Relaxed point defects in GeO2 (I41/amd)

Each is one defect in a periodic cell, named by the atoms that it adds and removes. Nearby atoms may have rearranged, and its site needn't be the most stable one. Unless it was free, the lattice is the bulk crystal's, which may come from another functional.

O in place of one Ge atom (Ge31O65, charge -2), loosely relaxed in r2SCAN:
96
Lattice="7.411 7.411 0 -7.411 7.411 0 0 7.411 9.0345" pbc="T T T"
Ge -3.698 3.71 0.001
Ge 3.697 3.697 0
Ge 3.63 7.396 0.023
Ge -0.01 3.659 0.069
O 6.869 7.013 0.085
O -0.051 1.894 0.381
O -3.691 5.546 0.373
O 0.013 5.558 0.386
O 3.677 5.557 0.4
O 3.741 9.243 0.383
O -3.671 9.28 0.381
O -0.004 9.256 0.368
O -0.245 13.04 0.461
O -0.005 11.166 1.819
O -0.009 3.744 1.942
O -3.73 7.414 1.851
O 0.02 7.425 1.876
O 3.696 7.405 1.886
O -3.663 11.126 1.877
O 3.732 11.107 1.869
Ge -3.719 5.575 2.235
Ge -3.71 9.255 2.249
Ge 0.026 16.552 2.164
Ge 0.013 5.55 2.272
Ge 0.015 9.287 2.256
Ge 3.734 9.27 2.277
Ge -3.698 12.955 2.289
Ge 0.003 13.084 2.321
O 0.154 14.82 2.455
O -1.86 5.597 2.618
O 5.564 9.235 2.625
O -1.844 9.277 2.63
O 1.866 9.289 2.647
O -5.532 9.355 2.619
O 1.857 12.868 2.641
O 1.868 5.579 2.666
O -1.854 12.975 2.676
O -0.004 5.614 4.147
O -3.709 9.289 4.128
O 0.006 9.273 4.129
O 3.728 9.272 4.146
O 3.696 12.958 4.11
O 0.016 16.798 4.118
O 0.009 12.83 4.199
O -3.694 12.962 4.158
Ge -1.867 5.571 4.482
Ge 1.873 9.241 4.548
Ge -5.584 9.295 4.484
Ge -1.86 9.266 4.513
Ge 1.856 12.949 4.519
Ge -1.843 12.967 4.542
Ge -1.795 16.675 4.485
Ge 1.861 5.61 4.551
O -1.984 7.423 4.835
O 1.954 7.427 4.911
O -5.546 11.143 4.898
O -1.875 11.108 4.913
O 1.885 11.107 4.923
O 5.543 11.123 4.854
O -1.793 14.822 4.897
O 1.854 14.827 4.889
O 5.457 12.956 6.341
O -1.854 9.265 6.397
O 1.83 9.275 6.417
O -5.485 12.972 6.41
O -1.868 12.964 6.408
O 1.894 12.981 6.404
O -1.795 16.698 6.37
O 1.834 16.687 6.383
O -0.018 7.322 6.626
Ge -1.757 7.398 6.704
Ge 5.53 11.127 6.728
Ge -5.552 11.146 6.764
Ge -1.84 11.111 6.791
Ge 1.832 11.107 6.798
Ge -1.872 14.838 6.772
Ge 1.861 14.838 6.758
Ge 1.718 7.424 6.876
O -3.674 14.876 7.097
O -0.009 18.581 7.138
O -3.714 11.075 7.167
O 3.695 11.091 7.156
O -0.003 11.15 7.189
O -0.003 14.81 7.153
O 3.749 14.865 7.203
O 5.582 14.545 8.575
O 1.829 14.84 8.645
O -1.861 18.535 8.616
O 1.861 11.14 8.669
O -1.869 11.153 8.654
O -5.533 14.791 8.656
O -1.863 14.825 8.659
O 1.828 18.56 8.658
Ge -3.774 14.829 8.971
Ge -0.036 14.794 9.033
Ge -0.029 18.484 9.001

O in place of one Ge atom (Ge31O65, charge -4), loosely relaxed in r2SCAN:
96
Lattice="7.411 7.411 0 -7.411 7.411 0 0 7.411 9.0345" pbc="T T T"
Ge 0.032 3.718 0.039
Ge 3.649 7.412 0.003
Ge 0.031 11.104 0.035
O 0.13 1.959 0.249
O 0.118 12.863 0.248
O -3.664 5.536 0.365
O 0 5.586 0.379
O 3.711 5.564 0.394
O 0.007 9.234 0.374
O -3.67 9.283 0.369
O 3.697 9.257 0.4
O 6.226 7.414 0.936
O -3.726 7.409 1.841
O -0.059 3.751 1.901
O 0.032 7.41 1.88
O 3.593 7.409 1.89
O -3.659 11.125 1.871
O -0.059 11.068 1.898
O 3.753 11.107 1.872
Ge 7.341 9.025 1.981
Ge -0.068 13.201 1.982
Ge -3.738 9.257 2.243
Ge 3.672 12.973 2.24
Ge -0.013 5.541 2.284
Ge -0.011 9.277 2.28
Ge 3.71 9.262 2.28
Ge -3.698 12.97 2.276
O 5.552 9.273 2.622
O -5.559 9.368 2.572
O 1.849 12.857 2.571
O -1.854 12.957 2.623
O 0.276 14.818 2.618
O 1.856 5.538 2.673
O -1.874 5.619 2.655
O -1.874 9.202 2.654
O 1.856 9.282 2.675
O -3.738 9.267 4.124
O -0.004 12.8 4.128
O -3.673 12.97 4.145
O 3.671 12.964 4.119
O -0.005 16.837 4.114
O -0.01 5.612 4.167
O -0.01 9.207 4.162
O 3.737 9.26 4.151
Ge -5.631 9.282 4.429
Ge 1.782 12.946 4.43
Ge -1.884 9.229 4.532
Ge -1.783 12.95 4.483
Ge 5.523 13 4.533
Ge -1.782 16.691 4.482
Ge 1.863 9.228 4.561
Ge -5.544 13.001 4.559
O 1.819 14.82 4.845
O -1.984 7.409 4.918
O 1.952 7.41 4.935
O -5.531 11.137 4.891
O -1.881 11.085 4.893
O 1.883 11.09 4.894
O 5.532 11.145 4.889
O -1.778 14.821 4.864
O 1.887 12.977 6.34
O 1.869 16.664 6.34
O -1.851 9.268 6.414
O 1.859 9.277 6.429
O -5.515 12.949 6.425
O -1.841 12.96 6.367
O 5.522 12.959 6.414
O -1.822 16.681 6.365
O -0.003 7.368 6.72
Ge -1.858 14.822 6.739
Ge 1.879 14.82 6.713
Ge -1.73 7.408 6.834
Ge -5.542 11.102 6.762
Ge -1.824 11.112 6.769
Ge 1.867 11.128 6.765
Ge -1.826 18.528 6.766
Ge 1.739 7.407 6.91
O -3.683 11.099 7.138
O 3.725 11.103 7.137
O -3.668 14.833 7.088
O 0.007 14.813 7.132
O 0.021 11.185 7.156
O 3.747 14.831 7.159
O 0.02 18.476 7.151
O -1.844 11.131 8.638
O 1.899 11.237 8.633
O -1.854 14.824 8.633
O 1.842 14.816 8.605
O 1.898 18.415 8.631
O -1.845 18.504 8.634
O -5.505 14.817 8.682
O 5.465 14.835 8.72
Ge -3.681 11.107 9.023
Ge -3.748 14.822 8.971
Ge -0.013 14.82 9.02
Ge -3.681 18.532 9.023

O in place of one Ge atom (Ge31O65, charge +1, atomic moments summing to 0.8 μB), loosely relaxed in r2SCAN:
96
Lattice="7.411 7.411 0 -7.411 7.411 0 0 7.411 9.0345" pbc="T T T"
Ge 0.016 3.704 0.025
O 6.956 7.188 0.033
Ge 3.519 7.413 0.1
O -3.779 5.579 0.347
O 0.084 1.906 0.362
O -0.004 5.561 0.385
O 3.721 5.589 0.405
O -0.03 9.243 0.378
O 3.744 9.235 0.399
O -3.713 9.275 0.364
O 0.053 12.948 0.411
O 0.045 11.133 1.845
O 3.654 11.136 1.848
O 0.042 3.729 1.916
O -3.621 7.419 1.863
O -0.026 7.411 1.87
O 3.707 7.412 1.932
O -3.75 11.115 1.859
O -0.201 14.806 1.989
Ge 0.015 1.847 2.179
Ge -3.72 5.577 2.237
Ge 0.002 5.56 2.267
Ge 0.003 9.249 2.262
Ge -3.706 9.268 2.251
Ge 3.715 9.298 2.285
Ge -3.707 12.943 2.293
Ge -0.002 12.975 2.281
O -1.858 5.527 2.615
O -5.549 9.196 2.622
O -1.847 9.323 2.631
O 1.852 9.255 2.643
O 5.547 9.34 2.625
O 1.843 13.035 2.643
O 1.852 5.595 2.655
O -1.863 12.88 2.656
O -0.011 5.589 4.143
O -3.708 9.298 4.127
O -0.001 9.262 4.134
O 3.702 12.947 4.112
O 0.006 16.642 4.089
O 3.703 9.288 4.152
O -3.714 12.946 4.159
O 0.001 12.972 4.154
Ge 1.843 5.572 4.533
Ge -5.566 9.263 4.491
Ge -1.857 9.288 4.508
Ge 1.85 9.264 4.53
Ge 5.577 9.269 4.49
Ge -1.862 12.954 4.527
Ge 1.865 12.972 4.517
Ge 5.547 12.951 4.484
O -1.892 7.418 4.853
O 1.855 7.418 4.92
O -5.591 11.118 4.893
O -1.841 11.111 4.925
O 1.838 11.121 4.909
O 5.576 11.116 4.887
O -1.866 14.819 4.863
O 1.894 14.823 4.896
O -1.825 9.251 6.401
O 1.819 9.27 6.418
O -5.535 12.967 6.415
O -1.878 12.979 6.395
O 1.911 12.992 6.398
O 5.519 12.97 6.369
O -1.836 16.669 6.371
O 1.87 16.664 6.382
Ge -1.82 7.403 6.699
Ge -1.866 14.826 6.73
Ge 1.821 7.422 6.8
Ge -5.556 11.114 6.762
Ge -1.84 11.121 6.798
Ge 1.844 11.129 6.783
Ge 5.547 11.112 6.755
Ge 1.836 14.83 6.755
O -0.01 7.332 7.075
O 3.709 11.099 7.142
O -3.719 14.849 7.143
O -0.008 14.809 7.136
O -0.009 18.517 7.14
O -3.702 11.09 7.15
O -0.001 11.166 7.173
O 3.806 14.841 7.303
O 1.874 11.189 8.644
O -1.852 14.816 8.618
O 1.794 14.839 8.636
O 1.843 18.484 8.636
O -1.857 18.553 8.642
O -1.865 11.136 8.669
O -5.523 14.829 8.749
O 5.712 14.658 8.757
Ge -3.714 11.116 9.017
Ge 3.698 11.128 9.019
Ge -3.644 14.848 9.023
Ge -0.047 14.798 9.024
Ge -0.014 18.46 9.001

O in place of one Ge atom (Ge31O65, charge -1, atomic moments summing to 0.9 μB), loosely relaxed in r2SCAN:
96
Lattice="7.411 7.411 0 -7.411 7.411 0 0 7.411 9.0345" pbc="T T T"
Ge 3.687 3.69 -0.001
O 6.981 6.989 0.004
Ge -0.044 7.37 0.001
Ge 3.703 11.116 0.001
Ge 0.006 3.672 0.061
Ge 3.629 7.401 0.054
O -0.03 1.91 0.371
O -3.676 5.546 0.361
O -0.005 5.554 0.406
O 3.714 5.561 0.399
O 0.006 9.247 0.37
O 3.721 9.245 0.401
O -3.673 9.278 0.383
O -0.244 13.041 0.433
O -3.637 7.411 1.847
O 0.06 11.179 1.794
O 0.08 3.743 1.948
O -0.037 7.425 1.879
O 3.762 7.405 1.906
O -3.763 11.117 1.879
O 3.632 11.123 1.872
Ge 0.014 1.8 2.159
Ge -3.71 5.577 2.224
Ge -3.708 9.249 2.248
Ge 0.012 5.555 2.287
Ge 0.012 9.276 2.254
Ge 3.723 9.283 2.289
Ge -3.7 12.948 2.288
Ge -0.014 13.036 2.323
O -0.17 14.822 2.255
O -1.852 5.524 2.627
O -5.541 9.197 2.62
O -1.843 9.344 2.629
O 5.546 9.367 2.63
O 1.839 13.022 2.634
O 1.864 5.641 2.666
O 1.858 9.241 2.652
O -1.86 12.848 2.682
O -3.703 9.284 4.131
O 0.002 9.29 4.124
O 3.698 12.964 4.097
O 0.014 16.726 4.097
O -0.004 5.604 4.165
O 3.712 9.262 4.162
O 0.009 12.895 4.195
O -3.704 12.976 4.155
Ge -1.868 5.556 4.491
Ge 1.86 5.606 4.548
Ge -5.578 9.273 4.486
Ge -1.852 9.285 4.513
Ge -1.86 12.958 4.547
Ge 1.87 12.972 4.52
Ge -1.808 16.684 4.484
Ge 1.857 9.249 4.551
O -1.923 7.423 4.841
O 1.89 7.429 4.938
O -5.558 11.127 4.874
O -1.869 11.113 4.938
O 1.875 11.12 4.907
O 5.554 11.123 4.876
O -1.808 14.821 4.874
O 1.867 14.828 4.907
O -1.788 9.253 6.398
O 1.768 9.282 6.42
O -5.444 12.96 6.402
O -1.899 12.973 6.411
O 1.933 12.984 6.402
O 5.422 12.966 6.356
O -1.768 16.69 6.365
O 1.818 16.685 6.385
Ge -1.792 7.403 6.712
Ge -5.543 11.14 6.745
Ge 5.529 11.124 6.742
O -0.004 7.211 6.788
Ge -1.838 11.114 6.812
Ge 1.833 11.118 6.789
Ge -1.861 14.84 6.751
Ge 1.859 14.836 6.778
Ge -5.614 14.835 6.877
O -3.673 14.916 7.088
O -0.01 18.596 7.124
O -3.704 11.036 7.165
O 3.7 11.054 7.154
O -0.004 11.197 7.189
O 0.007 14.783 7.156
O 3.76 14.895 7.233
O 5.618 14.631 8.602
O -1.862 14.831 8.631
O -1.854 18.524 8.63
O 1.829 18.564 8.634
O -1.868 11.14 8.674
O 1.864 11.167 8.654
O -5.507 14.78 8.664
O 1.831 14.821 8.662
Ge -3.744 14.832 8.976
Ge -0.014 18.454 8.974

O in place of one Ge atom (Ge31O65, charge -3, atomic moments summing to 0.9 μB), loosely relaxed in r2SCAN:
96
Lattice="7.411 7.411 0 -7.411 7.411 0 0 7.411 9.0345" pbc="T T T"
Ge -0.007 3.69 0.061
Ge -0.007 11.134 0.057
O 0.056 1.934 0.373
O -3.678 5.537 0.373
O -0.011 5.57 0.387
O 3.694 5.57 0.378
O -3.676 9.283 0.378
O -0.01 9.251 0.38
O 3.684 9.252 0.385
O 0.06 12.887 0.379
O 6.359 7.398 0.482
O -0.038 3.755 1.942
O -3.738 7.409 1.85
O 0.039 7.411 1.879
O 3.639 7.41 1.865
O -3.63 11.134 1.872
O -0.039 11.064 1.939
O 3.781 11.098 1.872
Ge -3.702 5.563 2.239
Ge -7.357 9.143 2.154
Ge -3.701 9.257 2.243
Ge 0.054 13.087 2.16
Ge 0.019 5.554 2.284
Ge 0.019 9.266 2.278
Ge 3.735 9.259 2.273
Ge -3.674 12.973 2.268
O 0.285 14.821 2.435
O -1.852 5.612 2.639
O -1.853 9.208 2.639
O 5.579 9.2 2.614
O -5.516 9.408 2.618
O 1.892 12.82 2.619
O -1.83 13.027 2.615
O 1.878 5.551 2.67
O 1.878 9.269 2.671
O -3.707 9.277 4.13
O 3.746 9.256 4.147
O 0.026 12.834 4.117
O -3.664 12.975 4.141
O 3.703 12.954 4.124
O 0.025 16.806 4.11
O 0.007 5.608 4.163
O 0.006 9.211 4.157
Ge -1.861 5.563 4.507
Ge -5.573 9.295 4.477
Ge -1.857 9.256 4.508
Ge 1.842 12.933 4.479
Ge -1.789 12.969 4.481
Ge -1.786 16.673 4.479
Ge 1.878 9.225 4.559
Ge -5.527 13.004 4.559
O -1.967 7.41 4.849
O 1.933 7.409 4.937
O -5.528 11.141 4.909
O -1.851 11.106 4.88
O 1.885 11.087 4.912
O 5.561 11.123 4.876
O -1.767 14.821 4.876
O 1.831 14.82 4.851
O -1.88 9.27 6.38
O 1.841 9.266 6.427
O -5.524 12.96 6.425
O -1.838 12.958 6.365
O 1.852 12.966 6.366
O 5.484 12.957 6.378
O -1.816 16.683 6.364
O 1.831 16.674 6.365
Ge -1.782 7.408 6.712
Ge 1.832 14.82 6.715
O -0.049 7.356 6.778
Ge -1.844 11.116 6.766
Ge 1.842 11.104 6.787
Ge 5.566 11.114 6.762
Ge -1.881 14.822 6.75
Ge 1.843 18.536 6.784
Ge 1.698 7.407 6.907
O -3.703 11.099 7.143
O 3.705 11.097 7.143
O -3.68 14.835 7.089
O -0.022 14.811 7.14
O 3.682 14.833 7.132
O 0 11.143 7.178
O -0.001 18.523 7.173
O -1.864 11.121 8.638
O -1.876 14.821 8.646
O 1.791 14.818 8.612
O 5.392 14.836 8.586
O -1.863 18.522 8.635
O 1.871 11.187 8.658
O -5.527 14.822 8.675
O 1.87 18.458 8.654
Ge -3.699 11.11 9.025
Ge 3.712 11.118 9.025
Ge -3.777 14.823 8.971
Ge -0.054 14.82 9.028
Ge 3.565 14.823 9.02

Ge in place of one O atom (Ge33O63, charge +2), loosely relaxed in r2SCAN:
96
Lattice="7.411 7.411 0 -7.411 7.411 0 0 7.411 9.0345" pbc="T T T"
Ge 3.701 3.699 -0.001
Ge 0.002 14.757 0.024
O -3.721 5.538 0.37
O 3.67 5.54 0.373
O 0.024 5.565 0.356
O -0.032 9.206 0.366
O -3.687 9.261 0.353
O 3.74 9.258 0.356
O -0.024 1.763 0.546
O -0.004 3.782 1.849
O -3.719 7.415 1.838
O 3.712 7.415 1.841
O -0.002 11.118 1.763
Ge 0.015 12.965 1.838
O 0.007 7.416 1.876
O -3.702 11.109 1.887
O 3.708 11.109 1.885
Ge -3.694 5.575 2.233
Ge 0.004 5.605 2.249
Ge 3.688 5.576 2.237
Ge -3.671 9.247 2.218
Ge 3.678 9.248 2.22
Ge -0.003 9.283 2.24
Ge -0.005 2.066 2.354
O -1.856 5.578 2.636
O 1.856 5.57 2.648
O -1.837 9.261 2.627
O 1.837 9.27 2.618
O -1.842 12.969 2.604
O 1.841 12.961 2.609
O -5.569 9.313 2.668
O 5.563 9.315 2.684
Ge -0.007 14.826 3.741
O -0.002 5.458 4.12
O -3.679 9.149 4.099
O 3.674 9.146 4.103
O 0.001 9.335 4.122
O -3.697 13.097 4.128
O 3.699 13.098 4.124
O -0.002 12.977 4.193
O 0.002 16.989 4.312
Ge -1.837 5.594 4.511
Ge 1.834 5.593 4.52
Ge -1.837 9.229 4.506
Ge 1.834 9.232 4.501
Ge -5.447 9.399 4.53
Ge 5.441 9.398 4.543
Ge -1.91 12.84 4.47
Ge 1.909 12.849 4.477
O -1.618 14.87 4.778
O 1.616 14.864 4.768
O -1.76 7.412 4.902
O 1.755 7.41 4.901
O -1.907 11.075 4.883
O 1.909 11.082 4.884
O -5.364 11.178 4.905
O 5.361 11.178 4.905
O -1.826 12.988 6.32
O 1.824 12.994 6.328
O -1.91 9.263 6.384
O 1.91 9.264 6.374
O -5.657 12.978 6.402
O 5.658 12.979 6.39
O -1.986 16.661 6.373
O 1.99 16.656 6.358
Ge -1.825 7.414 6.786
Ge 1.824 7.421 6.785
Ge -5.528 11.139 6.774
Ge -1.859 11.104 6.774
Ge 1.861 11.098 6.774
Ge 5.531 11.149 6.774
Ge -1.848 14.817 6.773
Ge 1.848 14.826 6.772
O 0 18.324 7.03
O 0.001 11.088 7.132
O 3.704 14.749 7.106
O -3.704 14.756 7.104
O 0 14.879 7.129
O -0.001 7.539 7.196
O -3.682 11.2 7.161
O 3.682 11.204 7.162
O -1.83 11.101 8.65
O -5.531 14.837 8.647
O -1.854 14.78 8.628
O 1.853 14.835 8.628
O 5.533 14.784 8.649
O 1.868 18.405 8.613
O -1.864 18.473 8.615
O 1.83 11.056 8.651
Ge 0 18.38 8.901
Ge 0 11.114 9.014
Ge -3.704 14.804 8.996
Ge 0.001 14.8 9.022
Ge 3.703 14.804 8.998
Ge 3.711 18.517 9.032
O 0.043 20.21 9.033

Ge in place of one O atom (Ge33O63, charge +4), loosely relaxed in r2SCAN:
96
Lattice="7.411 7.411 0 -7.411 7.411 0 0 7.411 9.0345" pbc="T T T"
O -3.677 5.566 0.368
O -0.02 5.582 0.363
O 3.649 5.58 0.429
O -0.019 9.24 0.363
O 3.649 9.243 0.428
O -3.678 9.256 0.369
O 0.054 1.716 0.549
O 0.054 13.105 0.55
O 0.077 3.787 1.834
O -0.085 7.411 1.844
O 0.077 11.035 1.834
O -3.642 7.411 1.852
O -3.802 11.069 1.864
O 3.609 11.164 1.863
O 3.939 7.411 1.974
Ge -1.604 14.822 2.019
Ge -3.678 5.597 2.245
Ge -3.678 9.225 2.246
Ge 0.125 2.107 2.344
Ge -0.038 5.626 2.252
Ge -0.038 9.197 2.252
Ge 3.58 9.399 2.275
Ge 0.125 12.714 2.345
Ge -3.832 12.835 2.276
O -1.856 5.491 2.635
O 1.818 5.67 2.639
O 1.819 9.152 2.639
O -1.856 9.33 2.635
O 5.553 9.301 2.597
O -1.858 12.932 2.597
O -5.553 9.122 2.664
O 1.858 13.111 2.664
O -0.014 5.576 4.123
O -0.014 9.246 4.123
O -3.701 9.272 4.122
O 3.696 9.328 4.117
O -3.715 12.906 4.118
O -0.02 12.962 4.142
O 3.711 12.961 4.121
O -0.021 16.682 4.141
Ge -1.858 5.563 4.517
Ge 1.812 5.564 4.526
Ge -1.858 9.259 4.518
Ge 1.812 9.258 4.526
Ge 5.522 9.309 4.57
Ge -1.89 12.924 4.57
Ge 1.901 12.989 4.561
Ge 1.9 16.655 4.561
O -1.884 14.822 4.827
O -1.878 7.411 4.874
O 1.894 7.411 4.878
O -5.586 11.108 4.876
O -1.845 11.102 4.911
O 1.825 11.125 4.876
O 5.567 11.131 4.912
O 1.85 14.822 4.925
O -1.864 9.25 6.399
O 1.843 9.262 6.384
O -5.568 12.971 6.384
O -1.852 12.971 6.406
O 1.877 12.963 6.418
O 5.547 12.983 6.399
O -1.851 16.674 6.405
O 1.876 16.68 6.418
Ge -1.872 7.411 6.739
Ge -5.495 14.822 6.73
Ge -1.844 14.822 6.748
Ge -5.556 11.126 6.76
Ge -1.857 11.089 6.788
Ge 1.855 11.107 6.76
Ge 5.554 11.144 6.789
Ge 1.837 14.821 6.785
O -0.018 7.41 7.113
O -0.008 11.107 7.145
O -3.684 14.822 7.125
O 0.004 14.821 7.125
O -0.007 18.537 7.146
O -3.7 11.125 7.162
O 3.711 11.108 7.163
O 3.722 14.822 7.178
O 1.838 11.077 8.641
O -5.517 14.822 8.61
O -1.847 14.823 8.614
O 1.837 18.568 8.641
O -1.84 11.026 8.681
O 1.829 14.822 8.666
O -1.84 18.618 8.682
O 5.565 14.822 8.795
Ge 0.097 7.41 8.901
Ge -3.718 11.145 9.016
Ge 0.007 11.193 8.988
Ge -3.659 14.822 9.003
Ge -0.034 14.822 8.994
Ge 3.639 14.822 9.002
Ge -3.718 18.5 9.018
Ge 0.007 18.451 8.989

Ge in place of one O atom (Ge33O63, charge +6), loosely relaxed in r2SCAN:
96
Lattice="7.411 7.411 0 -7.411 7.411 0 0 7.411 9.0345" pbc="T T T"
O 5.513 7.406 0.089
O -3.673 5.566 0.368
O -0.005 5.606 0.367
O 3.605 5.566 0.426
O -0.007 9.22 0.366
O -3.672 9.257 0.368
O 3.61 9.256 0.427
O 0.068 1.526 0.719
O 0.076 13.274 0.705
O -0.116 3.772 1.788
O -3.794 7.411 1.836
Ge 5.461 7.417 1.838
O -0.119 11.049 1.791
O 0.096 7.411 1.859
O -3.601 11.073 1.867
O 3.807 11.161 1.868
O 3.654 7.411 1.978
Ge -3.672 5.611 2.243
Ge -3.67 9.212 2.243
Ge 3.49 5.384 2.254
Ge -0.058 5.627 2.254
Ge -0.059 9.196 2.254
Ge 3.49 9.44 2.255
Ge 0.164 2.154 2.395
Ge 0.162 12.669 2.394
O -1.857 5.63 2.612
O 5.675 9.011 2.565
O -1.857 9.191 2.613
O -1.731 13.232 2.561
O 1.767 5.454 2.655
O -5.516 9.287 2.699
O 1.767 9.368 2.655
O 1.893 12.949 2.699
O -0.023 5.527 4.124
O -3.674 9.246 4.12
O -0.023 9.296 4.125
O 3.734 9.285 4.06
O -3.675 12.949 4.058
O 3.736 12.988 4.12
O -0.003 12.91 4.178
O -0.002 16.734 4.178
Ge -1.853 5.544 4.487
Ge 1.796 5.536 4.535
Ge -1.852 9.278 4.488
Ge 1.796 9.287 4.535
Ge -5.464 9.269 4.586
Ge -1.87 12.97 4.607
Ge 1.945 12.965 4.587
Ge -1.871 16.675 4.607
O -1.834 7.411 4.807
O 1.881 7.411 4.82
O -5.519 11.115 4.922
O -1.88 11.131 4.868
O 1.891 11.119 4.922
O 5.532 11.102 4.867
O -1.836 14.822 4.893
O 1.839 14.822 4.89
O 1.834 9.238 6.382
O -1.868 9.258 6.357
O -5.576 12.995 6.382
O -1.855 12.956 6.433
O 1.906 12.976 6.436
O 5.542 12.975 6.357
O -1.856 16.688 6.433
O 1.906 16.669 6.435
Ge -1.874 7.41 6.608
Ge -5.42 14.822 6.669
Ge 1.806 14.823 6.739
Ge -5.546 11.137 6.792
Ge -1.863 11.082 6.754
Ge 1.866 11.096 6.792
Ge 5.548 11.15 6.754
Ge -1.824 14.822 6.786
O 0.005 11.118 7.117
O -3.639 14.822 7.112
O -0.007 14.822 7.132
O 0.005 18.527 7.118
O -0.122 7.409 7.161
O -3.709 11.129 7.176
O 3.702 11.103 7.176
O 3.798 14.822 7.192
O -5.485 14.823 8.517
O -1.823 10.992 8.639
O 1.819 14.824 8.604
O -1.824 18.653 8.639
O 1.817 11.032 8.683
O -1.839 14.822 8.659
O 1.819 18.608 8.683
Ge -0.014 11.268 8.948
Ge -7.225 14.815 8.897
Ge -3.685 11.158 9.017
Ge -3.662 14.822 8.995
Ge -0.021 14.824 9.001
Ge 3.566 14.822 8.979
Ge -0.014 18.383 8.951
Ge -3.685 18.486 9.017

Ge in place of one O atom (Ge33O63, charge -2), loosely relaxed in r2SCAN:
96
Lattice="7.411 7.411 0 -7.411 7.411 0 0 7.411 9.0345" pbc="T T T"
Ge 3.682 3.712 0.014
Ge -0.032 7.411 0
Ge 7.349 7.412 0.012
Ge 3.682 11.11 0.014
O 0.089 1.98 0.241
O 0.087 12.842 0.241
O -3.705 5.555 0.37
O -0.029 5.595 0.386
O 3.72 5.552 0.402
O -0.029 9.228 0.385
O -3.706 9.266 0.37
O 3.72 9.27 0.402
O 0.133 3.777 1.841
O -3.612 7.411 1.846
O 0.133 11.045 1.84
O -0.07 7.411 1.907
O 3.596 7.411 1.853
O -3.89 11.091 1.873
O 3.521 11.142 1.873
Ge 0.115 1.988 2.227
Ge 0.116 12.833 2.227
Ge -1.001 14.823 2.152
Ge -3.684 5.569 2.26
Ge 0.004 5.566 2.282
Ge -3.684 9.253 2.26
Ge 0.004 9.257 2.281
Ge 3.688 9.271 2.295
Ge -3.723 12.962 2.295
O -1.848 5.483 2.646
O -1.848 9.339 2.645
O 1.838 5.621 2.676
O -5.49 9.215 2.672
O 1.838 9.2 2.675
O 5.42 9.723 2.705
O -1.991 12.511 2.705
O 1.921 13.018 2.672
O -0.009 5.468 4.16
O -3.691 9.146 4.157
O 3.681 9.087 4.19
O -0.009 9.354 4.159
O 0.017 12.653 4.245
O -3.73 13.145 4.19
O 3.72 13.088 4.157
O 0.017 16.991 4.246
Ge -1.861 9.283 4.533
Ge 5.579 9.325 4.5
Ge -1.832 12.908 4.5
Ge 1.838 12.966 4.527
Ge 5.549 12.95 4.534
Ge 1.838 16.678 4.527
Ge 1.857 9.244 4.551
Ge -5.554 12.989 4.551
O -1.693 14.822 4.849
O -1.762 7.411 4.867
O 1.699 7.411 4.945
O -5.397 11.135 4.89
O -2.011 11.093 4.948
O 2.014 11.097 4.889
O 5.399 11.14 4.948
O 1.691 14.822 4.885
O -1.842 9.258 6.404
O 1.818 9.276 6.424
O -5.592 12.957 6.425
O -1.879 12.975 6.382
O 1.87 12.969 6.387
O 5.567 12.975 6.405
O -1.879 16.668 6.381
O 1.868 16.675 6.387
Ge -1.875 7.412 6.73
Ge -1.858 14.822 6.721
Ge 1.811 7.411 6.813
Ge -5.544 11.105 6.755
Ge -1.873 11.122 6.796
Ge 1.867 11.128 6.755
Ge 5.537 11.111 6.795
Ge 1.811 14.822 6.758
O -0.011 11.194 7.095
O -3.713 14.822 7.101
O 3.631 14.823 7.079
O -0.012 18.451 7.095
O -0.018 7.411 7.175
O -3.703 11.119 7.176
O 3.708 11.112 7.176
O -0.012 14.822 7.161
O 5.444 14.823 8.521
O 1.858 11.226 8.608
O -1.87 14.822 8.61
O 1.83 14.823 8.65
O 1.857 18.419 8.608
O -1.859 11.159 8.666
O -5.524 14.822 8.654
O -1.859 18.485 8.666
Ge 0.014 11.165 8.981
Ge -3.705 14.822 8.996
Ge 3.673 14.822 9.004
Ge 0.014 18.48 8.98
